Relaxed crystal structures

Ba2Ru3O8 (C2/m), relaxed in r2SCAN:
{"group": "C2/m", "cell": {"a": 12.102, "b": 6.38, "c": 5.375, "beta": 110.43}, "sites": [["Ba", "4i", 0.2828, 0, 0.822], ["Ru", "2a", 0, 0, 0], ["Ru", "4h", 0, 0.2553, 0.5], ["O", "4i", 0.0885, 0, 0.3999], ["O", "4i", 0.402, 0, 0.5133], ["O", "8j", 0.0894, 0.2137, 0.8784]]}

Mg2Ru3O8 (C2/m), relaxed in r2SCAN:
{"group": "C2/m", "cell": {"a": 10.661, "b": 5.582, "c": 5.075, "beta": 110.28}, "sites": [["Mg", "4i", 0.2667, 0, 0.8444], ["Ru", "2a", 0, 0, 0], ["Ru", "4h", 0, 0.2854, 0.5], ["O", "4i", 0.1026, 0, 0.4248], ["O", "4i", 0.3746, 0, 0.5789], ["O", "8j", 0.1169, 0.2396, 0.905]]}

Mg2Ru3O8 (C2/m), relaxed in r2SCAN+U:
{"group": "C2/m", "cell": {"a": 9.877, "b": 6.034, "c": 5.092, "beta": 100.68}, "sites": [["Mg", "4i", 0.2927, 0, 0.9157], ["Ru", "2a", 0, 0, 0], ["Ru", "4h", 0, 0.2542, 0.5], ["O", "4i", 0.1065, 0, 0.3728], ["O", "4i", 0.3985, 0, 0.6242], ["O", "8j", 0.1219, 0.2248, 0.8628]]}

Mg2Ru3O8 (C2/m), relaxed in r2SCAN:
{"group": "C2/m", "cell": {"a": 9.94, "b": 5.844, "c": 5.001, "beta": 98.75}, "sites": [["Mg", "4i", 0.2891, 0, 0.9196], ["Ru", "2a", 0, 0, 0], ["Ru", "4h", 0, 0.2419, 0.5], ["O", "4i", 0.1205, 0, 0.3671], ["O", "4i", 0.4023, 0, 0.6259], ["O", "8j", 0.1228, 0.2306, 0.8593]]}

Ca2Ru3O8 (C2/m), relaxed in r2SCAN:
{"group": "C2/m", "cell": {"a": 11.111, "b": 6.292, "c": 5.068, "beta": 110.22}, "sites": [["Ca", "4i", 0.2776, 0, 0.8402], ["Ru", "2a", 0, 0, 0], ["Ru", "4h", 0, 0.258, 0.5], ["O", "4i", 0.0982, 0, 0.4168], ["O", "4i", 0.4013, 0, 0.5587], ["O", "8j", 0.1086, 0.2182, 0.8999]]}

Cd2Ru3O8 (C2/m), relaxed in r2SCAN:
{"group": "C2/m", "cell": {"a": 11.091, "b": 5.982, "c": 5.042, "beta": 107.52}, "sites": [["Cd", "4i", 0.2807, 0, 0.8437], ["Ru", "2a", 0, 0, 0], ["Ru", "4h", 0, 0.2447, 0.5], ["O", "4i", 0.112, 0, 0.4105], ["O", "4i", 0.4054, 0, 0.5726], ["O", "8j", 0.1105, 0.2248, 0.8905]]}

Ra2Ru3O8 (C2/m), relaxed in r2SCAN:
{"group": "C2/m", "cell": {"a": 12.435, "b": 6.398, "c": 5.41, "beta": 110.14}, "sites": [["Ra", "4i", 0.2834, 0, 0.8192], ["Ru", "2a", 0, 0, 0], ["Ru", "4h", 0, 0.2548, 0.5], ["O", "4i", 0.0864, 0, 0.3978], ["O", "4i", 0.4038, 0, 0.5082], ["O", "8j", 0.0854, 0.2131, 0.8751]]}
